Relaxed surfaces of WTa8 (I4/mmm)

Miller indices refer to the conventional cell with roughly a = 9.8 Å, c = 3.3 Å. A slab's termination, or an adsorbate's site, needn't be the most stable one. Unless it was free, the lattice is the bulk crystal's, which may come from another functional.

A (301) slab (40 Ta and 5 W atoms), relaxed in r2SCAN+rVV10:
45
Lattice="8.516 0 0 2.8165 8.0368 0 0 0 24.2126" pbc="T T F"
Ta 5.648 4.005 7.545
Ta 8.492 4.018 7.549
Ta 6.6 6.685 7.549
Ta 9.411 6.674 7.523
Ta 4.666 1.328 7.556
Ta 7.652 1.281 7.597
W 1.921 1.362 7.62
Ta 2.797 3.964 7.556
Ta 3.74 6.797 7.597
W 0.003 0.002 9.807
Ta 2.815 0.012 9.792
Ta 0.942 2.653 9.792
Ta 3.791 2.688 9.804
Ta 6.613 2.686 9.779
Ta 4.722 5.352 9.779
Ta 7.549 5.353 9.78
Ta 10.386 5.397 9.811
Ta 8.528 8.017 9.811
Ta 7.577 1.304 12.085
Ta 1.906 1.352 12.129
Ta 4.731 1.357 12.106
Ta 2.846 4.016 12.106
Ta 5.671 4.022 12.084
Ta 8.516 4.069 12.128
Ta 3.737 6.719 12.085
Ta 6.657 6.691 12.128
W 9.455 6.705 12.106
Ta 0.029 0.02 14.432
Ta 2.855 0.021 14.434
Ta 0.964 2.687 14.434
Ta 3.787 2.685 14.408
Ta 6.635 2.721 14.42
Ta 4.762 5.362 14.42
W 7.575 5.372 14.406
Ta 10.382 5.394 14.401
Ta 8.524 8.014 14.401
W 5.656 4.011 16.593
Ta 8.441 4.093 16.616
Ta 6.654 6.613 16.616
Ta 1.929 1.368 16.667
Ta 4.781 1.409 16.657
Ta 7.601 1.356 16.663
Ta 2.911 4.045 16.657
Ta 3.794 6.725 16.663
Ta 9.498 6.736 16.69

A (110) slab (16 Ta and 2 W atoms), relaxed in r2SCAN+rVV10:
18
Lattice="3.265 0 0 1.6325 6.9669 0 0 0 26.5265" pbc="T T F"
Ta 3.264 2.346 7.522
Ta 1.633 4.621 7.522
Ta 1.632 0 7.626
W 0 0 9.799
Ta 1.633 2.291 9.781
Ta 3.265 4.676 9.781
Ta 1.632 0 12.053
Ta 3.265 2.333 12.106
Ta 1.632 4.634 12.106
Ta 1.633 2.333 14.421
Ta 3.265 4.634 14.421
Ta 0 0 14.474
W 1.632 0 16.727
Ta 3.265 2.291 16.745
Ta 1.632 4.676 16.745
Ta 0 0 18.901
Ta 1.632 2.346 19.005
Ta 3.266 4.621 19.005

A (100) slab (24 Ta and 3 W atoms), relaxed in r2SCAN+rVV10:
27
Lattice="3.265 0 0 0 9.8526 0 0 0 28.0156" pbc="T T F"
Ta 0 0 7.595
Ta 0 3.393 7.627
Ta 0 6.46 7.627
Ta 1.632 1.651 9.028
Ta 1.632 8.202 9.028
W 1.632 4.926 9.093
Ta 0 0 10.652
Ta 0 3.291 10.693
Ta 0 6.562 10.693
Ta 1.632 1.601 12.403
Ta 1.632 4.926 12.394
Ta 1.632 8.251 12.403
W 0 0 14.008
Ta 0 3.287 14.008
Ta 0 6.566 14.008
Ta 1.632 1.601 15.612
Ta 1.632 4.926 15.621
Ta 1.632 8.251 15.612
Ta 0 3.291 17.323
Ta 0 6.562 17.323
Ta 0 0 17.364
W 1.632 4.926 18.922
Ta 1.632 1.651 18.988
Ta 1.632 8.202 18.988
Ta 0 0 20.421
Ta 0 3.393 20.389
Ta 0 6.46 20.389

A (101) slab (32 Ta and 4 W atoms), relaxed in r2SCAN+rVV10 with the first 12 atoms held:
36
Lattice="7.1556 0 0 0.3724 7.1459 0 0 0 26.2605" pbc="T T F"
Ta 1.523 1.446 11.586
Ta 6.411 3.871 11.594
Ta 4.199 6.201 11.594
Ta 6.038 1.154 12.604
Ta 3.77 3.579 12.612
Ta 1.467 5.97 12.604
Ta 3.397 0.976 13.648
Ta 1.151 3.342 13.648
W 6.038 5.732 13.648
Ta 0.779 0.739 14.685
Ta 5.666 3.164 14.693
Ta 3.454 5.493 14.693
Ta 4.995 2.46 7.625
Ta 2.717 4.86 7.625
W 0.105 0.1 7.69
Ta 2.336 2.217 8.388
Ta 7.219 4.681 8.444
Ta 5.05 6.966 8.444
Ta 6.812 1.898 9.504
Ta 4.538 4.308 9.478
Ta 2.25 6.704 9.504
Ta 4.151 1.682 10.476
Ta 1.895 4.058 10.476
W 6.794 6.449 10.528
Ta 5.294 0.458 15.735
Ta 0.733 5.263 15.735
Ta 3.026 2.872 15.761
Ta 2.654 0.26 16.778
Ta 0.397 2.637 16.778
W 5.287 5.019 16.765
Ta 4.884 2.383 17.812
Ta 2.634 4.753 17.812
Ta 7.518 7.136 17.846
Ta 2.238 2.124 18.636
Ta 7.056 4.511 18.609
Ta 4.872 6.811 18.609

A (411) slab (48 Ta and 6 W atoms), relaxed in r2SCAN+rVV10:
54
Lattice="8.516 0 0 3.8219 9.6503 0 0 0 25.8438" pbc="T T F"
Ta 6.507 0.671 7.629
Ta 0.868 0.552 7.707
Ta 3.7 0.801 7.685
Ta 8.509 7.891 8.188
Ta 11.453 7.869 8.22
W 5.749 7.82 8.292
Ta 3.744 5.244 8.748
Ta 6.589 5.299 8.747
Ta 9.434 5.289 8.744
Ta 1.953 2.63 9.297
Ta 4.808 2.657 9.333
Ta 7.621 2.56 9.375
W 0.002 0.004 10.097
Ta 2.823 0.021 10.108
Ta 5.704 0.052 10.123
Ta 7.623 7.046 10.687
Ta 10.446 7.044 10.688
Ta 4.769 7.065 10.678
Ta 8.543 4.444 11.235
Ta 2.846 4.443 11.25
Ta 5.691 4.41 11.309
Ta 0.919 1.854 11.968
Ta 3.834 1.903 12.023
W 6.641 1.864 11.972
Ta 5.732 8.922 12.641
Ta 8.553 8.898 12.622
Ta 11.408 8.95 12.597
Ta 3.813 6.245 13.247
Ta 6.668 6.297 13.221
Ta 9.489 6.273 13.203
Ta 7.565 3.642 13.821
Ta 1.964 3.691 13.875
W 4.758 3.681 13.872
Ta 5.709 1.134 14.535
Ta 2.857 1.1 14.609
Ta 8.553 1.102 14.593
Ta 7.598 8.149 15.157
Ta 10.452 8.13 15.165
Ta 4.775 8.151 15.156
W 2.881 5.541 15.747
Ta 5.695 5.493 15.72
Ta 8.576 5.523 15.735
Ta 6.591 2.888 16.511
Ta 9.446 2.915 16.547
Ta 3.778 2.985 16.468
Ta 4.81 0.246 17.097
Ta 1.965 0.256 17.1
Ta 7.655 0.3 17.096
Ta 3.768 7.326 17.624
W 9.472 7.375 17.552
Ta 6.712 7.304 17.655
Ta 2.015 4.993 18.136
Ta 7.699 4.744 18.159
Ta 4.892 4.874 18.215

A (211) slab (64 Ta and 8 W atoms), relaxed in r2SCAN+rVV10:
72
Lattice="8.516 0 0 1.8776 14.1874 0 0 0 25.4507" pbc="T T F"
Ta 2.651 13.735 7.737
Ta 5.611 13.726 7.7
W 8.41 13.76 7.777
Ta 1.918 1.973 8.423
Ta 4.736 1.985 8.438
Ta 7.592 1.935 8.477
Ta 8.375 8.995 8.522
Ta 5.481 9.053 8.503
Ta 2.632 9.235 8.457
Ta 2.789 4.486 9.236
Ta 5.636 4.488 9.235
Ta 3.827 11.644 9.207
Ta 6.649 11.605 9.201
Ta 9.483 11.663 9.209
Ta 8.494 4.545 9.267
Ta 3.724 7.1 10.048
Ta 6.685 7.056 10.047
W 0.945 7.062 10.082
Ta 4.675 14.183 10.201
Ta 7.574 14.167 10.161
W 10.388 14.181 10.182
Ta 0.947 2.506 11.029
Ta 3.778 2.543 10.995
Ta 6.609 2.543 11.015
Ta 1.847 9.584 10.98
Ta 4.683 9.616 10.957
Ta 7.521 9.617 10.963
Ta 7.544 5.049 11.831
Ta 1.871 5.113 11.812
Ta 4.714 5.058 11.787
Ta 5.633 12.137 11.879
Ta 8.469 12.143 11.89
Ta 2.795 12.2 11.885
Ta 7.599 0.509 12.726
W 2.813 7.584 12.684
Ta 5.611 7.59 12.725
Ta 8.521 7.579 12.692
W 1.881 0.515 12.766
Ta 4.689 0.52 12.759
Ta 2.823 2.987 13.639
Ta 5.666 3.05 13.619
Ta 3.776 10.087 13.565
Ta 6.619 10.144 13.561
Ta 9.455 10.15 13.571
Ta 8.496 3.042 13.664
Ta 3.747 5.594 14.421
Ta 6.601 5.556 14.435
Ta 0.916 5.556 14.456
Ta 1.889 12.671 14.493
Ta 4.725 12.703 14.47
Ta 7.567 12.67 14.488
Ta 1.897 8.104 15.25
W 4.7 8.106 15.269
Ta 7.513 8.12 15.29
Ta 0.971 0.999 15.402
W 3.749 1.037 15.369
Ta 6.525 1.043 15.403
Ta 1.905 3.614 16.214
Ta 4.716 3.554 16.184
Ta 7.574 3.612 16.216
Ta 2.745 10.643 16.244
Ta 5.605 10.624 16.242
Ta 8.439 10.682 16.249
Ta 9.607 13.234 16.947
Ta 6.713 13.292 16.928
Ta 2.776 6.126 17.028
Ta 8.474 6.114 17.013
Ta 5.619 6.164 16.974
Ta 3.939 13.052 16.994
W 6.678 8.527 17.674
Ta 3.92 8.551 17.714
Ta 9.476 8.561 17.751

A (321) slab (40 Ta and 5 W atoms), relaxed in r2SCAN+rVV10:
45
Lattice="7.1556 0 0 -1.8622 10.5686 0 0 0 24.6945" pbc="T T F"
Ta 5.253 1.414 7.744
Ta 2.138 4.999 7.74
Ta -0.766 8.413 7.807
Ta 2.513 2.173 8.214
Ta 3.689 9.219 8.226
W -0.378 5.758 8.318
Ta 0.035 3.142 8.879
Ta 4.251 6.615 8.901
Ta 1.205 10.147 8.885
Ta 4.462 3.805 9.41
Ta 0.339 0.281 9.484
Ta 1.486 7.366 9.5
Ta 4.885 1.135 10.301
Ta 1.899 4.654 10.324
W -1.11 8.176 10.311
Ta 2.239 1.918 10.936
Ta -0.747 5.468 10.929
Ta 3.44 8.979 10.98
Ta -0.378 2.692 11.687
Ta 3.78 6.246 11.658
Ta 0.733 9.77 11.659
W 0 0 12.347
Ta 4.134 3.519 12.316
Ta 1.16 7.05 12.378
Ta 4.56 0.799 13.036
Ta 1.514 4.323 13.037
Ta 5.671 7.877 13.007
Ta 1.854 1.589 13.714
Ta 6.04 5.101 13.766
Ta 3.054 8.65 13.759
W 6.403 2.393 14.384
Ta 3.394 5.915 14.37
Ta 0.409 9.434 14.394
Ta 3.807 3.203 15.195
Ta 4.954 10.287 15.21
Ta 0.832 6.764 15.284
Ta 4.089 0.421 15.809
Ta 1.042 3.954 15.794
Ta 5.259 7.426 15.816
W 5.671 4.811 16.377
Ta 1.604 1.349 16.469
Ta 2.78 8.395 16.48
Ta 6.059 2.156 16.887
Ta 3.155 5.569 16.954
Ta 0.04 9.155 16.951

A (411) slab (96 Ta and 12 W atoms), relaxed in r2SCAN+rVV10:
108
Lattice="8.516 0 0 -0.8722 19.3005 0 0 0 26.5122" pbc="T T F"
Ta 1.784 5.917 7.652
Ta 4.782 5.998 7.708
W 7.592 5.797 7.753
Ta 0.014 3.372 8.245
Ta 2.853 3.402 8.221
Ta 5.692 3.371 8.227
Ta 0.905 12.941 8.285
Ta 3.727 12.9 8.282
Ta 6.553 12.92 8.267
Ta 1.899 10.441 8.736
Ta 6.572 0.775 8.831
Ta 4.735 10.357 8.844
Ta 7.58 10.443 8.764
Ta 0.907 0.696 8.924
Ta 3.758 0.809 8.859
Ta 0.006 7.803 9.345
Ta 2.945 7.849 9.388
W 5.729 7.817 9.426
Ta 3.756 17.513 9.417
Ta 6.731 17.537 9.445
W 0.994 17.503 9.499
Ta 7.657 14.847 9.979
Ta 1.978 14.903 9.979
Ta 4.816 14.87 9.969
Ta 0.973 5.215 10.116
Ta 3.799 5.211 10.084
Ta 6.651 5.226 10.087
Ta 1.915 2.603 10.719
Ta 4.739 2.612 10.716
Ta 2.861 12.222 10.742
Ta 0.023 12.254 10.7
Ta 5.708 12.265 10.71
Ta 7.573 2.555 10.764
Ta 6.631 9.641 11.287
Ta 1.023 9.669 11.307
W 3.827 9.659 11.315
Ta 1.925 19.274 11.342
Ta 5.691 0.006 11.354
W 7.628 19.283 11.355
Ta 0.051 16.723 11.93
Ta 5.72 16.684 11.934
Ta 1.913 7.066 11.989
Ta 4.753 7.089 11.964
Ta 7.605 7.067 11.995
Ta 2.902 16.694 11.958
Ta 0.021 4.45 12.648
Ta 2.846 4.461 12.629
Ta 1.007 14.086 12.641
Ta 3.854 14.135 12.607
Ta 6.678 14.131 12.585
Ta 5.696 4.399 12.677
W 1.949 11.513 13.235
Ta 4.759 11.492 13.216
Ta 7.666 11.536 13.245
Ta 0.917 1.81 13.267
W 6.634 1.834 13.278
Ta 3.824 1.855 13.297
Ta 2.887 8.948 13.835
Ta 0.046 8.897 13.864
Ta 5.736 8.885 13.883
Ta 1.033 18.516 13.927
Ta 3.857 18.512 13.905
Ta 6.704 18.561 13.872
Ta 0.978 6.28 14.517
Ta 3.83 6.258 14.548
Ta 6.669 6.281 14.524
Ta 7.659 15.925 14.582
Ta 1.99 15.963 14.579
Ta 4.809 15.953 14.555
Ta 1.951 3.705 15.225
W 4.756 3.687 15.198
Ta 7.56 3.678 15.206
Ta 2.891 13.34 15.158
W 0.082 13.364 15.157
Ta 5.785 13.374 15.17
Ta 1.01 10.792 15.748
Ta 0.043 1.092 15.813
Ta 2.874 1.082 15.802
Ta 5.722 1.125 15.77
Ta 3.844 10.735 15.796
Ta 6.667 10.744 15.793
Ta 1.931 8.121 16.425
Ta 4.784 8.136 16.428
Ta 7.61 8.131 16.397
Ta 5.732 17.744 16.533
Ta 0.054 17.8 16.533
Ta 2.894 17.778 16.543
W 6.716 15.144 17.014
W 2.854 5.53 17.086
Ta 5.638 5.498 17.124
Ta 0.98 15.11 17.067
Ta 3.954 15.134 17.096
Ta 0.061 5.544 17.168
Ta 7.676 12.651 17.588
Ta 1.003 2.904 17.748
Ta 3.847 2.99 17.668
Ta 4.824 12.537 17.653
Ta 2.011 12.572 17.681
Ta 6.684 2.905 17.776
Ta 2.029 0.427 18.245
Ta 4.856 0.447 18.231
Ta 7.677 0.406 18.228
Ta 5.73 9.945 18.291
Ta 0.053 9.975 18.267
Ta 2.891 9.975 18.286
Ta 3.801 7.349 18.805
W 0.991 7.55 18.759
Ta 6.799 7.429 18.86
